Relaxed structures: In0.4375Ga0.5625As/In0.375Ga0.625As0.625P0.375 on In0.5Al0.5As(001)

Each layer is strained to the substrate's lattice, and an alloy is one quasirandom cell.

Bulk In0.375Ga0.625As0.625P0.375, strained in its (001) plane (10 As, 10 Ga, 6 In and 6 P atoms), relaxed in r2SCAN+rVV10:
32
Lattice="8.3099 0 0 0 8.3099 0 0 0 11.1853" pbc="T T T"
Ga 0.096 4.102 0.639
In 0.041 0.047 0.702
Ga 4.122 0.006 0.732
Ga 4.079 4.15 0.674
As 6.244 4.139 1.878
P 6.124 0.016 1.986
P 2.091 4.14 2.044
P 2.197 0.012 2.148
Ga 2.158 2.108 3.413
Ga 2.121 6.202 3.37
In 6.2 6.242 3.408
In 6.149 2.071 3.456
As 0.108 2.06 4.769
As 0.113 6.252 4.77
P 4.038 2.172 4.896
As 4.049 6.138 4.904
In 4.072 0.051 6.347
Ga 4.1 4.099 6.297
In 0.028 4.155 6.307
In 0.082 0.002 6.362
As 6.122 4.139 7.739
As 2.17 4.143 7.803
P 2.077 0.014 7.913
As 6.233 0.013 7.854
Ga 6.191 6.199 9.147
Ga 2.109 6.256 9.12
Ga 2.06 2.06 9.158
Ga 6.247 2.111 9.19
P 0.026 2.168 10.435
As 0.021 6.14 10.437
As 4.126 2.064 10.53
As 4.125 6.247 10.538

A superlattice of the two layers (38 As, 29 Ga, 19 In and 10 P atoms), relaxed in r2SCAN:
96
Lattice="8.3099 0 0 0 8.3099 0 0 0 34.1983" pbc="T T T"
Ga 4.113 4.12 0.723
In 0.011 4.165 0.747
Ga 4.103 0.02 0.753
In 0.022 8.295 0.766
As 6.122 0.011 2.212
As 6.107 4.141 2.182
As 2.178 4.228 2.206
As 2.165 8.233 2.253
Ga 6.167 2.095 3.607
Ga 2.134 6.21 3.633
Ga 6.166 6.214 3.568
In 2.116 2.097 3.707
As 8.288 6.148 4.898
As 8.168 2.173 5.04
As 4.17 6.229 5.049
As 4.279 2.075 5.175
Ga 8.254 4.205 6.434
Ga 4.193 4.191 6.466
Ga 4.202 8.269 6.472
In 8.263 8.272 6.457
As 2.183 0.002 7.845
As 2.077 4.16 7.756
As 6.215 4.266 7.887
As 6.125 8.209 7.977
In 2.146 2.105 9.396
In 6.18 2.105 9.403
In 2.135 6.212 9.392
Ga 6.178 6.216 9.394
As 8.201 6.229 10.753
As 0.006 2.081 10.878
As 4.271 6.215 10.959
As 4.168 2.089 11.086
Ga 4.204 4.194 12.405
In 8.262 4.198 12.387
Ga 4.21 8.267 12.399
In 8.259 8.267 12.374
As 2.179 4.278 13.771
As 2.17 8.185 13.766
As 6.131 4.159 13.937
As 6.146 8.306 13.95
In 2.127 2.076 15.184
Ga 2.131 6.23 15.245
Ga 6.175 2.09 15.323
Ga 6.186 6.22 15.326
As 8.261 2.152 16.641
As 0.041 6.162 16.595
As 4.12 6.246 16.72
As 4.193 2.064 16.78
Ga 0.085 4.163 18.048
Ga 4.096 4.168 18.077
In 0.038 8.305 18.136
Ga 4.132 8.296 18.138
As 6.244 4.175 19.309
P 2.098 4.152 19.444
P 6.12 8.305 19.418
P 2.207 0.009 19.562
Ga 2.16 2.113 20.826
Ga 2.133 6.204 20.795
In 6.155 2.078 20.859
In 6.193 6.248 20.872
As 0.11 2.06 22.187
As 0.125 6.252 22.203
P 4.044 2.174 22.315
As 4.042 6.14 22.355
Ga 4.1 4.094 23.736
In 0.034 4.151 23.737
In 0.086 0.005 23.793
In 4.076 0.059 23.789
As 2.17 4.139 25.243
As 6.129 4.136 25.177
As 6.242 0.013 25.298
P 2.076 0.017 25.355
Ga 2.059 2.061 26.606
Ga 6.255 2.114 26.636
Ga 6.198 6.193 26.595
Ga 2.11 6.254 26.566
P 0.033 2.173 27.893
As 0.027 6.132 27.9
As 4.128 2.064 27.971
As 4.129 6.242 27.984
In 0.043 0.047 29.338
Ga 0.107 4.095 29.307
Ga 4.081 4.142 29.31
Ga 4.125 0.008 29.36
As 6.231 4.122 30.53
P 6.125 0.028 30.614
P 2.119 4.133 30.718
P 2.2 0.012 30.781
Ga 2.139 6.221 32.027
In 6.186 6.249 32.022
Ga 2.183 2.08 32.09
In 6.127 2.058 32.125
As 0.105 2.067 33.412
As 0.096 6.238 33.378
P 4.04 2.073 33.625
As 4.073 6.225 33.574
